Relaxed structures from a DFT study of Si on Ga's site next to interstitial H in InGaAs2 (P-4m2); In and Ga in alternate (001) planes (the real alloy is mostly random)

They can include metastable forms, forms that only their symmetry keeps from distorting, and reference structures, such as a clean host or a free molecule. Many lattices were held, and may come from another functional. Learned potentials proposed many of the starting structures, and made any amorphous part.

A supercell with the defect (108 As, 53 Ga, 1 H, 54 In and 1 Si atoms), relaxed in r2SCAN:
217
Lattice="12.459 -12.459 0 12.459 12.459 0 0 0 17.7673" pbc="T T T"
In 12.455 -12.445 0.003
In 8.3 -8.288 0.006
In 12.454 -8.288 0.006
In 16.607 -8.288 0.002
In 4.146 -4.137 0.004
In 16.609 -4.138 0.004
In 20.761 -4.138 0.005
In 4.147 0.02 0.007
In 16.606 0.02 0.007
In 20.758 0.014 0.003
In 8.318 0.063 0.008
In 12.439 0.063 0.008
In 8.302 4.17 0.012
In 12.452 4.171 0.012
In 16.606 4.171 0.002
In 12.452 8.321 0.005
As 12.455 -10.369 1.61
As 8.3 -6.21 1.612
As 12.456 -6.21 1.612
As 16.608 -6.214 1.612
H 10.379 -3.875 1.603
As 4.157 -2.059 1.613
As 8.25 -2.052 1.596
As 12.508 -2.052 1.596
As 16.599 -2.06 1.613
As 20.758 -2.062 1.612
As 4.145 2.096 1.612
As 8.312 2.107 1.636
As 12.444 2.108 1.635
As 16.611 2.096 1.611
As 20.761 2.09 1.61
As 8.302 6.247 1.615
As 12.454 6.247 1.615
As 16.607 6.246 1.612
As 12.456 10.397 1.612
Si 10.379 -2.676 2.532
Ga 14.529 -10.374 2.966
Ga 10.378 -6.257 2.974
Ga 6.227 -6.228 2.96
Ga 14.53 -6.228 2.96
Ga 18.685 -6.223 2.968
Ga 2.075 -2.066 2.966
Ga 18.681 -2.067 2.966
Ga 6.199 -2.043 3.017
Ga 14.557 -2.043 3.018
Ga 10.378 1.995 3.026
Ga 6.221 2.084 2.963
Ga 14.535 2.084 2.962
Ga 18.686 2.085 2.965
Ga 22.837 2.063 2.962
Ga 10.378 6.215 2.969
Ga 14.531 6.236 2.969
Ga 10.378 10.378 2.965
As 10.377 -0.208 4.145
As 10.378 -8.328 4.321
As 14.533 -8.296 4.321
As 6.218 -4.146 4.321
As 14.538 -4.145 4.321
As 18.684 -4.143 4.32
As 2.076 0.01 4.321
As 6.234 0.031 4.348
As 14.521 0.031 4.348
As 18.679 0.01 4.321
As 22.836 -0.006 4.32
As 10.378 4.133 4.315
As 6.229 4.162 4.321
As 14.526 4.162 4.321
As 18.681 4.162 4.321
As 10.377 8.301 4.318
As 14.53 8.317 4.32
As 10.378 -4.197 4.366
In 12.455 -12.445 5.926
In 8.3 -8.293 5.924
In 12.455 -8.293 5.925
In 16.612 -8.289 5.925
In 4.141 -4.136 5.933
In 16.614 -4.136 5.934
In 20.761 -4.139 5.927
In 4.149 0.022 5.937
In 8.402 0.019 5.851
In 12.354 0.019 5.851
In 16.607 0.023 5.937
In 20.757 0.014 5.926
In 8.31 4.164 5.929
In 12.445 4.164 5.929
In 16.601 4.17 5.926
In 12.451 8.32 5.927
In 8.266 -4.1 5.956
In 12.49 -4.1 5.956
As 12.456 -10.368 7.534
As 8.307 -6.209 7.525
As 12.45 -6.209 7.524
As 16.608 -6.216 7.535
As 4.148 -2.059 7.537
As 16.608 -2.058 7.537
As 20.761 -2.063 7.534
As 8.304 -2.018 7.532
As 12.452 -2.018 7.532
As 4.148 2.097 7.538
As 8.312 2.07 7.51
As 12.444 2.07 7.511
As 16.607 2.097 7.538
As 20.76 2.091 7.534
As 8.302 6.243 7.533
As 12.454 6.243 7.533
As 16.607 6.243 7.535
As 12.455 10.396 7.534
Ga 10.378 -10.374 8.886
Ga 14.531 -10.372 8.889
Ga 6.228 -6.218 8.883
Ga 10.378 -6.215 8.886
Ga 14.528 -6.218 8.884
Ga 18.687 -6.222 8.887
Ga 2.071 -2.068 8.889
Ga 6.228 -2.058 8.885
Ga 10.378 -2.068 8.885
Ga 14.528 -2.058 8.885
Ga 18.685 -2.068 8.889
Ga 22.837 -2.067 8.888
Ga 6.238 2.075 8.871
Ga 10.378 2.087 8.875
Ga 14.518 2.075 8.872
Ga 18.684 2.088 8.889
Ga 10.378 6.238 8.887
Ga 14.529 6.236 8.887
As 10.378 -8.294 10.237
As 14.529 -8.293 10.241
As 6.227 -4.139 10.235
As 10.378 -4.141 10.241
As 14.527 -4.139 10.235
As 18.684 -4.145 10.242
As 2.07 0.011 10.242
As 6.225 0.013 10.244
As 10.378 0.013 10.238
As 14.53 0.013 10.244
As 18.685 0.011 10.241
As 22.836 0.011 10.241
As 6.233 4.153 10.23
As 10.377 4.16 10.239
As 14.522 4.154 10.231
As 18.685 4.166 10.24
As 10.377 8.316 10.242
As 14.53 8.314 10.242
In 12.453 -12.443 11.85
In 8.303 -8.29 11.847
In 12.452 -8.29 11.847
In 16.616 -8.299 11.837
In 4.151 -4.138 11.844
In 8.299 -4.137 11.847
In 12.455 -4.136 11.847
In 16.604 -4.138 11.844
In 20.76 -4.138 11.849
In 4.146 0.018 11.848
In 8.305 0.018 11.846
In 12.45 0.018 11.846
In 16.608 0.018 11.848
In 8.302 4.168 11.846
In 12.452 4.168 11.846
In 16.598 4.16 11.837
In 12.453 8.321 11.849
In 20.76 0.016 11.85
As 16.614 -6.222 13.445
As 16.601 6.237 13.444
As 12.454 -10.367 13.456
As 8.302 -6.215 13.454
As 12.455 -6.215 13.454
As 4.148 -2.061 13.452
As 8.301 -2.06 13.454
As 12.455 -2.06 13.454
As 16.608 -2.061 13.452
As 20.761 -2.062 13.456
As 4.152 2.09 13.459
As 8.301 2.091 13.456
As 12.455 2.091 13.457
As 16.604 2.091 13.459
As 20.761 2.092 13.456
As 8.302 6.243 13.455
As 12.454 6.242 13.456
As 12.455 10.397 13.456
Ga 10.378 -10.371 14.811
Ga 14.532 -10.375 14.809
Ga 10.378 -6.215 14.81
Ga 14.539 -6.232 14.795
Ga 18.685 -6.223 14.808
Ga 2.073 -2.07 14.809
Ga 6.224 -2.07 14.805
Ga 10.378 -2.079 14.805
Ga 14.532 -2.07 14.805
Ga 18.683 -2.07 14.809
Ga 22.837 -2.067 14.81
Ga 6.228 2.081 14.816
Ga 10.378 2.091 14.808
Ga 14.528 2.081 14.816
Ga 18.683 2.084 14.81
Ga 10.378 6.237 14.81
Ga 14.53 6.235 14.808
Ga 18.677 6.227 14.795
As 6.204 -4.155 16.14
As 14.553 -4.155 16.14
As 10.378 -8.292 16.165
As 14.53 -8.298 16.163
As 10.378 -4.141 16.169
As 18.686 -4.145 16.164
As 2.074 0.007 16.163
As 6.231 0.001 16.176
As 10.378 0.007 16.156
As 14.523 0.001 16.174
As 18.68 0.007 16.163
As 22.836 0.01 16.164
As 6.228 4.161 16.166
As 10.377 4.164 16.168
As 14.527 4.161 16.166
As 18.683 4.161 16.163
As 10.377 8.316 16.164
As 14.528 8.314 16.164
In 8.272 -4.142 17.75
In 12.485 -4.142 17.75

A supercell with the defect (108 As, 53 Ga, 54 In and 1 Si atoms, charge +1), relaxed in r2SCAN:
216
Lattice="12.459 -12.459 0 12.459 12.459 0 0 0 17.7673" pbc="T T T"
In 8.307 -8.304 0.003
In 8.306 -4.152 -0.001
In 8.305 0.001 0.003
In 12.459 0.003 0.001
In 16.612 0.003 0.001
In 20.766 0.001 0.003
In 8.305 4.155 0.003
In 12.459 4.152 0
In 16.612 4.152 0
In 8.306 8.308 -0.001
As 12.528 -10.381 1.64
As 8.304 -6.227 1.607
As 12.451 -6.222 1.604
As 16.62 -6.222 1.604
As 4.161 -2.081 1.603
As 8.308 -2.076 1.607
As 12.459 -2.075 1.61
As 16.612 -2.075 1.61
As 20.763 -2.075 1.607
As 4.083 2.077 1.64
As 8.275 2.078 1.609
As 12.45 2.078 1.61
As 16.621 2.078 1.61
As 20.796 2.078 1.609
As 8.308 6.232 1.607
As 12.459 6.23 1.609
As 16.612 6.23 1.609
As 12.45 10.377 1.603
Ga 14.535 -6.24 2.923
Ga 2.077 -2.072 2.922
Ga 10.392 -10.385 3.001
Ga 10.374 -6.224 2.962
Ga 6.238 -2.089 2.961
Ga 10.383 -2.079 2.961
Ga 14.535 -2.093 2.959
Ga 18.688 -2.079 2.961
Si 2.076 2.074 2.961
Ga 6.22 2.074 3
Ga 10.368 2.073 2.963
Ga 14.535 2.073 2.96
Ga 18.703 2.073 2.963
Ga 6.238 6.235 2.961
Ga 10.383 6.225 2.961
Ga 14.535 6.24 2.958
Ga 18.688 6.225 2.961
Ga 10.374 10.37 2.961
As 14.535 -8.377 4.283
As 10.377 -8.299 4.32
As 6.23 -4.158 4.315
As 10.381 -4.153 4.317
As 14.535 -4.185 4.315
As 18.69 -4.153 4.316
As 6.234 -0.012 4.319
As 10.382 -0.003 4.314
As 14.535 -0.01 4.313
As 18.689 -0.002 4.314
As 22.836 -0.012 4.32
As 2.076 0.066 4.283
As 6.235 4.16 4.32
As 10.382 4.15 4.314
As 14.535 4.159 4.313
As 18.689 4.151 4.314
As 10.382 8.301 4.315
As 14.535 8.334 4.314
In 12.441 -12.432 5.928
In 12.442 -8.329 5.928
In 4.154 -4.151 5.92
In 8.305 -4.151 5.924
In 12.458 -4.151 5.921
In 16.613 -4.151 5.921
In 4.17 0.027 5.927
In 8.317 0.002 5.931
In 12.461 0.003 5.921
In 16.61 0.003 5.922
In 20.754 0.002 5.931
In 4.17 4.13 5.928
In 8.317 4.155 5.931
In 12.461 4.154 5.921
In 16.61 4.154 5.921
In 20.753 4.155 5.931
In 8.306 8.308 5.924
In 12.458 8.308 5.92
As 8.306 -6.226 7.531
As 12.469 -6.236 7.516
As 16.602 -6.236 7.516
As 4.143 -2.065 7.515
As 8.306 -2.076 7.531
As 12.46 -2.076 7.528
As 16.611 -2.076 7.528
As 20.765 -2.076 7.531
As 8.308 2.078 7.533
As 12.46 2.079 7.53
As 16.611 2.079 7.53
As 20.762 2.078 7.534
As 8.306 6.233 7.531
As 12.459 6.233 7.527
As 16.612 6.233 7.527
As 12.469 10.393 7.515
As 12.458 -10.381 7.55
As 4.154 2.078 7.55
Ga 10.385 -6.239 8.877
Ga 14.536 -6.235 8.883
Ga 2.077 -2.077 8.882
Ga 6.226 -2.073 8.876
Ga 10.384 -2.081 8.884
Ga 14.535 -2.08 8.883
Ga 18.687 -2.081 8.884
Ga 2.077 2.073 8.901
Ga 6.241 2.073 8.895
Ga 10.387 2.073 8.886
Ga 14.535 2.073 8.884
Ga 18.684 2.073 8.886
Ga 22.83 2.073 8.895
Ga 6.227 6.22 8.877
Ga 10.384 6.227 8.884
Ga 14.535 6.227 8.882
Ga 18.687 6.228 8.884
Ga 10.386 10.386 8.876
As 10.38 -8.307 10.24
As 14.535 -8.306 10.242
As 6.228 -4.151 10.232
As 10.383 -4.16 10.233
As 14.535 -4.157 10.235
As 18.687 -4.16 10.233
As 2.076 -0.006 10.242
As 6.232 -0.004 10.24
As 10.383 -0.003 10.238
As 14.535 -0.003 10.237
As 18.688 -0.003 10.238
As 22.839 -0.004 10.24
As 6.232 4.152 10.24
As 10.383 4.152 10.238
As 14.536 4.151 10.236
As 18.688 4.152 10.238
As 10.383 8.308 10.233
As 14.535 8.306 10.234
In 8.303 -8.304 11.848
In 12.457 -8.302 11.845
In 4.154 -4.155 11.841
In 8.305 -4.152 11.845
In 12.458 -4.148 11.842
In 16.613 -4.148 11.842
In 4.155 -0.001 11.845
In 8.309 0.001 11.848
In 12.46 0.003 11.845
In 16.611 0.003 11.845
In 20.762 0.001 11.848
In 4.155 4.157 11.845
In 8.309 4.155 11.848
In 12.46 4.153 11.845
In 16.611 4.153 11.845
In 8.306 8.307 11.845
In 12.458 8.304 11.841
In 12.457 12.458 11.845
As 12.457 -10.381 13.449
As 4.155 2.078 13.448
As 8.311 -6.229 13.458
As 12.458 -6.226 13.451
As 16.613 -6.226 13.451
As 4.154 -2.078 13.45
As 8.301 -2.074 13.458
As 12.458 -2.074 13.453
As 16.613 -2.074 13.453
As 20.77 -2.074 13.458
As 8.303 2.078 13.456
As 12.458 2.078 13.454
As 16.613 2.078 13.454
As 20.768 2.078 13.456
As 8.301 6.23 13.458
As 12.457 6.23 13.453
As 16.614 6.23 13.453
As 12.458 10.381 13.45
Ga 10.386 -10.386 14.807
Ga 10.389 -6.236 14.813
Ga 14.535 -6.221 14.795
Ga 6.222 -2.078 14.813
Ga 10.381 -2.079 14.806
Ga 14.535 -2.076 14.803
Ga 18.69 -2.079 14.806
Ga 2.077 2.073 14.788
Ga 6.226 2.073 14.807
Ga 10.382 2.073 14.807
Ga 14.535 2.072 14.806
Ga 18.689 2.073 14.808
Ga 6.223 6.223 14.813
Ga 10.381 6.224 14.806
Ga 14.535 6.221 14.803
Ga 18.69 6.224 14.806
Ga 10.39 10.381 14.813
Ga 14.536 10.367 14.794
As 14.535 -8.307 16.14
As 2.076 -0.005 16.14
As 10.392 -8.319 16.175
As 6.231 -4.156 16.16
As 10.381 -4.156 16.16
As 14.536 -4.153 16.157
As 18.69 -4.156 16.16
As 6.22 0.007 16.175
As 10.38 -0.002 16.163
As 14.535 -0.002 16.162
As 18.691 -0.002 16.163
As 22.851 0.007 16.175
As 6.22 4.14 16.175
As 10.38 4.149 16.163
As 14.535 4.149 16.161
As 18.691 4.149 16.163
As 10.381 8.303 16.16
As 14.536 8.299 16.157
In 12.484 -8.286 17.763
In 16.586 -8.286 17.763
In 12.459 -4.14 17.759
In 16.612 -4.139 17.759
In 0.025 -0.017 17.762
In 4.128 -0.017 17.762
In 12.459 8.295 17.758
In 16.612 8.295 17.758
